Relaxed surfaces of AgIn2AsS2 (Cc)

Miller indices refer to the conventional cell with roughly a = 7.2 Å, b = 12.5 Å, c = 7.2 Å, beta = 109.5°. A slab's termination, or an adsorbate's site, needn't be the most stable one. Unless it was free, the lattice is the bulk crystal's, which may come from another functional.

A (010) slab with O added as an adsorbate (4 Ag, 4 As, 8 In, 1 O and 8 S atoms), relaxed in r2SCAN+rVV10 with the first 16 atoms held:
25
Lattice="7.1482 0 0 -2.281 6.8289 0 0 0 24.967" pbc="T T F"
As -0.102 2.668 5.568
S 2.497 5.89 6.081
In 6.852 0.302 6.454
Ag 2.078 3.393 6.569
In -0.961 3.335 7.911
S -1.05 5.921 8.074
In 1.37 6.727 8.119
S 3.735 2.461 8.188
S 0.064 2.624 10.087
In 2.445 3.348 10.238
As 2.642 5.919 10.189
Ag 0.13 0.101 10.253
Ag -1.01 3.516 12.214
In 1.305 6.763 12.229
As 3.782 2.504 12.278
S -1.077 6.039 12.38
In 2.466 3.26 14.336
S 2.518 5.831 14.279
S 0.075 2.392 14.358
In -2.117 6.605 14.618
Ag 3.888 0.479 15.918
In 5.841 3.711 16.01
S 3.562 2.823 16.496
As -1.402 6.056 17.251
O 0.122 6.689 17.489

A (010) slab with O added as an adsorbate (4 Ag, 4 As, 8 In, 1 O and 8 S atoms), relaxed in r2SCAN+rVV10 with the first 16 atoms held:
25
Lattice="7.1482 0 0 -2.281 6.8289 0 0 0 24.967" pbc="T T F"
As -0.102 2.668 5.568
S 2.497 5.89 6.081
In 6.852 0.302 6.454
Ag 2.078 3.393 6.569
In -0.961 3.335 7.911
S -1.05 5.921 8.074
In 1.37 6.727 8.119
S 3.735 2.461 8.188
S 0.064 2.624 10.087
In 2.445 3.348 10.238
As 2.642 5.919 10.189
Ag 0.13 0.101 10.253
Ag -1.01 3.516 12.214
In 1.305 6.763 12.229
As 3.782 2.504 12.278
S -1.077 6.039 12.38
In 2.433 3.269 14.347
S 2.54 5.858 14.322
S 0.002 2.48 14.437
In -2.079 6.686 14.57
Ag 3.769 0.513 15.91
In 5.761 3.756 16.233
S 3.464 2.81 16.569
As -0.807 6.312 16.951
O 0.323 0.102 17.956

A (010) slab with O added as an adsorbate (4 Ag, 4 As, 8 In, 1 O and 8 S atoms), relaxed in r2SCAN+rVV10 with the first 16 atoms held:
25
Lattice="7.1482 0 0 -2.281 6.8289 0 0 0 24.967" pbc="T T F"
As -0.102 2.668 5.568
S 2.497 5.89 6.081
In 6.852 0.302 6.454
Ag 2.078 3.393 6.569
In -0.961 3.335 7.911
S -1.05 5.921 8.074
In 1.37 6.727 8.119
S 3.735 2.461 8.188
S 0.064 2.624 10.087
In 2.445 3.348 10.238
As 2.642 5.919 10.189
Ag 0.13 0.101 10.253
Ag -1.01 3.516 12.214
In 1.305 6.763 12.229
As 3.782 2.504 12.278
S -1.077 6.039 12.38
S 0.216 2.455 14.219
S 2.449 5.837 14.335
In 2.606 3.249 14.404
In 4.896 6.716 14.524
In -1.035 3.71 15.931
Ag 0.632 6.529 15.922
O 5.042 1.966 16.256
S 3.425 2.165 16.505
As -1.622 5.922 16.915

A (010) slab with O added as an adsorbate (4 Ag, 4 As, 8 In, 1 O and 8 S atoms), relaxed in r2SCAN+rVV10 with the first 16 atoms held:
25
Lattice="7.1482 0 0 -2.281 6.8289 0 0 0 24.967" pbc="T T F"
As -0.102 2.668 5.568
S 2.497 5.89 6.081
In 6.852 0.302 6.454
Ag 2.078 3.393 6.569
In -0.961 3.335 7.911
S -1.05 5.921 8.074
In 1.37 6.727 8.119
S 3.735 2.461 8.188
S 0.064 2.624 10.087
In 2.445 3.348 10.238
As 2.642 5.919 10.189
Ag 0.13 0.101 10.253
Ag -1.01 3.516 12.214
In 1.305 6.763 12.229
As 3.782 2.504 12.278
S -1.077 6.039 12.38
S -0.12 2.391 14.187
S 2.654 5.901 14.288
In 2.897 3.378 14.567
In -2.104 6.747 14.552
O 0.943 3.009 15.388
Ag 3.475 0.314 15.923
In -0.99 3.943 16.166
S 4.1 2.665 16.61
As -1.012 6.382 16.855

A (010) slab with S added as an adsorbate (4 Ag, 4 As, 8 In and 9 S atoms), relaxed in r2SCAN+rVV10 with the first 16 atoms held:
25
Lattice="7.1482 0 0 -2.281 6.8289 0 0 0 24.967" pbc="T T F"
As -0.102 2.668 5.568
S 2.497 5.89 6.081
In 6.852 0.302 6.454
Ag 2.078 3.393 6.569
In -0.961 3.335 7.911
S -1.05 5.921 8.074
In 1.37 6.727 8.119
S 3.735 2.461 8.188
S 0.064 2.624 10.087
In 2.445 3.348 10.238
As 2.642 5.919 10.189
Ag 0.13 0.101 10.253
Ag -1.01 3.516 12.214
In 1.305 6.763 12.229
As 3.782 2.504 12.278
S -1.077 6.039 12.38
In 2.434 3.285 14.329
S -0.01 2.504 14.413
S 2.5 5.886 14.351
In -2.179 6.741 14.485
In 5.648 3.672 16.215
Ag 4.667 0.547 16.476
S 3.399 2.673 16.519
As -1.065 6.24 16.814
S 6.592 0.059 17.927

A (010) slab with S added as an adsorbate (4 Ag, 4 As, 8 In and 9 S atoms), relaxed in r2SCAN+rVV10 with the first 16 atoms held:
25
Lattice="7.1482 0 0 -2.281 6.8289 0 0 0 24.967" pbc="T T F"
As -0.102 2.668 5.568
S 2.497 5.89 6.081
In 6.852 0.302 6.454
Ag 2.078 3.393 6.569
In -0.961 3.335 7.911
S -1.05 5.921 8.074
In 1.37 6.727 8.119
S 3.735 2.461 8.188
S 0.064 2.624 10.087
In 2.445 3.348 10.238
As 2.642 5.919 10.189
Ag 0.13 0.101 10.253
Ag -1.01 3.516 12.214
In 1.305 6.763 12.229
As 3.782 2.504 12.278
S -1.077 6.039 12.38
S 0.055 2.509 14.36
In 2.521 3.283 14.384
S 2.486 5.89 14.363
In -2.179 6.72 14.487
Ag 3.481 0.326 16.1
S 3.454 2.737 16.6
In 5.969 2.921 16.605
As -1.128 6.176 16.79
S 6.683 0.654 17.739

A (010) slab with S added as an adsorbate (4 Ag, 4 As, 8 In and 9 S atoms), relaxed in r2SCAN+rVV10 with the first 16 atoms held:
25
Lattice="7.1482 0 0 -2.281 6.8289 0 0 0 24.967" pbc="T T F"
As -0.102 2.668 5.568
S 2.497 5.89 6.081
In 6.852 0.302 6.454
Ag 2.078 3.393 6.569
In -0.961 3.335 7.911
S -1.05 5.921 8.074
In 1.37 6.727 8.119
S 3.735 2.461 8.188
S 0.064 2.624 10.087
In 2.445 3.348 10.238
As 2.642 5.919 10.189
Ag 0.13 0.101 10.253
Ag -1.01 3.516 12.214
In 1.305 6.763 12.229
As 3.782 2.504 12.278
S -1.077 6.039 12.38
S 2.553 5.838 14.276
S 0.064 2.565 14.362
In 2.528 3.273 14.397
In -2.122 6.77 14.501
In 5.691 3.558 16.108
Ag 1.19 6.692 16.227
S 3.573 2.322 16.462
As 5.068 5.955 16.96
S -0.004 5.022 17.587

A (010) slab with S added as an adsorbate (4 Ag, 4 As, 8 In and 9 S atoms), relaxed in r2SCAN+rVV10 with the first 16 atoms held:
25
Lattice="7.1482 0 0 -2.281 6.8289 0 0 0 24.967" pbc="T T F"
As -0.102 2.668 5.568
S 2.497 5.89 6.081
In 6.852 0.302 6.454
Ag 2.078 3.393 6.569
In -0.961 3.335 7.911
S -1.05 5.921 8.074
In 1.37 6.727 8.119
S 3.735 2.461 8.188
S 0.064 2.624 10.087
In 2.445 3.348 10.238
As 2.642 5.919 10.189
Ag 0.13 0.101 10.253
Ag -1.01 3.516 12.214
In 1.305 6.763 12.229
As 3.782 2.504 12.278
S -1.077 6.039 12.38
S 2.615 5.862 14.211
S 0.036 2.453 14.323
In 2.455 3.284 14.327
In -2.083 6.689 14.571
Ag 1.045 6.464 16.011
In -1.141 3.582 16.271
S 2.909 3.195 16.766
As -1.234 6.049 16.931
S 4.464 1.82 17.072

A (010) slab (4 Ag, 4 As, 8 In and 8 S atoms), relaxed in r2SCAN+rVV10 with the first 16 atoms held:
24
Lattice="7.1482 0 0 -2.281 6.8289 0 0 0 24.967" pbc="T T F"
As -0.102 2.668 5.568
S 2.497 5.89 6.081
In 6.852 0.302 6.454
Ag 2.078 3.393 6.569
In -0.961 3.335 7.911
S -1.05 5.921 8.074
In 1.37 6.727 8.119
S 3.735 2.461 8.188
S 0.064 2.624 10.087
In 2.445 3.348 10.238
As 2.642 5.919 10.189
Ag 0.13 0.101 10.253
Ag -1.01 3.516 12.214
In 1.305 6.763 12.229
As 3.782 2.504 12.278
S -1.077 6.039 12.38
In 2.514 3.307 14.349
S 2.587 5.872 14.285
S 0.092 2.507 14.396
In -2.113 6.748 14.553
Ag 0.93 6.82 15.899
In 5.718 3.723 16.009
S 3.646 2.478 16.388
As -1.248 6.088 16.897
